Relaxed structures: Nb2Cu3Al

One point defect at a time was put into Nb2Cu3Al: Cu-on-Al antisite; Cu vacancy. The perfect cell has 36 atoms. Its lattice was held, and the atoms relaxed.

A neutral Cu-on-Al antisite in Nb2Cu3Al (P63/mmc), 36-atom cell, spin-polarized, relaxed in r2SCAN:
{"group": "P-31m", "cell": {"a": 8.584, "c": 7.93}, "sites": [["Al", "1b", 0, 0, 0.5], ["Al", "2c", "1/3", "2/3", 0], ["Al", "2d", "1/3", "2/3", 0.5], ["Cu", "1a", 0, 0, 0], ["Cu", "6k", 0, 0.1691, 0.249], ["Cu", "12l", 0.1621, 0.4946, 0.2496], ["Nb", "6k", 0, 0.3313, 0.9379], ["Nb", "6k", 0, 0.3336, 0.5635]]}

A neutral Cu-on-Al antisite in Nb2Cu3Al (P63/mmc), 36-atom cell, spin-polarized, relaxed in PBEsol:
{"group": "P-31m", "cell": {"a": 8.533, "c": 7.885}, "sites": [["Al", "1b", 0, 0, 0.5], ["Al", "2c", "1/3", "2/3", 0], ["Al", "2d", "1/3", "2/3", 0.5], ["Cu", "1a", 0, 0, 0], ["Cu", "6k", 0, 0.1696, 0.2472], ["Cu", "12l", 0.1618, 0.4946, 0.2477], ["Nb", "6k", 0, 0.3294, 0.9301], ["Nb", "6k", 0, 0.3343, 0.5503]]}

A neutral Cu vacancy in Nb2Cu3Al (P63/mmc), 36-atom cell, spin-polarized, relaxed in r2SCAN:
{"group": "Amm2", "cell": {"a": 7.93, "b": 14.867, "c": 8.584}, "sites": [["Al", "4c", 0.2558, 0, 0.3392], ["Al", "8f", 0.2509, 0.1656, 0.8326], ["Cu", "2a", 0, 0, 0.1654], ["Cu", "4d", 0, 0.081, 0.9212], ["Cu", "4d", 0, 0.0854, 0.4194], ["Cu", "4d", 0, 0.1672, 0.6624], ["Cu", "4d", 0, 0.2479, 0.4183], ["Cu", "4e", 0.5, 0.0796, 0.7344], ["Cu", "4e", 0.5, 0.086, 0.2497], ["Cu", "4e", 0.5, 0.1658, 0.0036], ["Cu", "4e", 0.5, 0.2483, 0.2473], ["Nb", "4c", 0.1826, 0, 0.6688], ["Nb", "4c", 0.3168, 0, 0.0014], ["Nb", "8f", 0.1879, 0.166, 0.1666], ["Nb", "8f", 0.3123, 0.169, 0.5004]]}

A neutral Cu vacancy in Nb2Cu3Al (P63/mmc), 36-atom cell, spin-polarized, relaxed in PBEsol:
{"group": "Amm2", "cell": {"a": 7.885, "b": 14.779, "c": 8.533}, "sites": [["Al", "4c", 0.2433, 0, 0.3262], ["Al", "8f", 0.2486, 0.1651, 0.8342], ["Cu", "2b", 0.5, 0, 0.502], ["Cu", "4d", 0, 0.0792, 0.9353], ["Cu", "4d", 0, 0.0865, 0.4167], ["Cu", "4d", 0, 0.166, 0.6624], ["Cu", "4d", 0, 0.2481, 0.419], ["Cu", "4e", 0.5, 0.0808, 0.7463], ["Cu", "4e", 0.5, 0.0854, 0.2471], ["Cu", "4e", 0.5, 0.1669, 0.004], ["Cu", "4e", 0.5, 0.2477, 0.2479], ["Nb", "4c", 0.1844, 0, 0.6634], ["Nb", "4c", 0.3137, 0, 0.9967], ["Nb", "8f", 0.1893, 0.1699, 0.1659], ["Nb", "8f", 0.312, 0.1665, 0.5015]]}
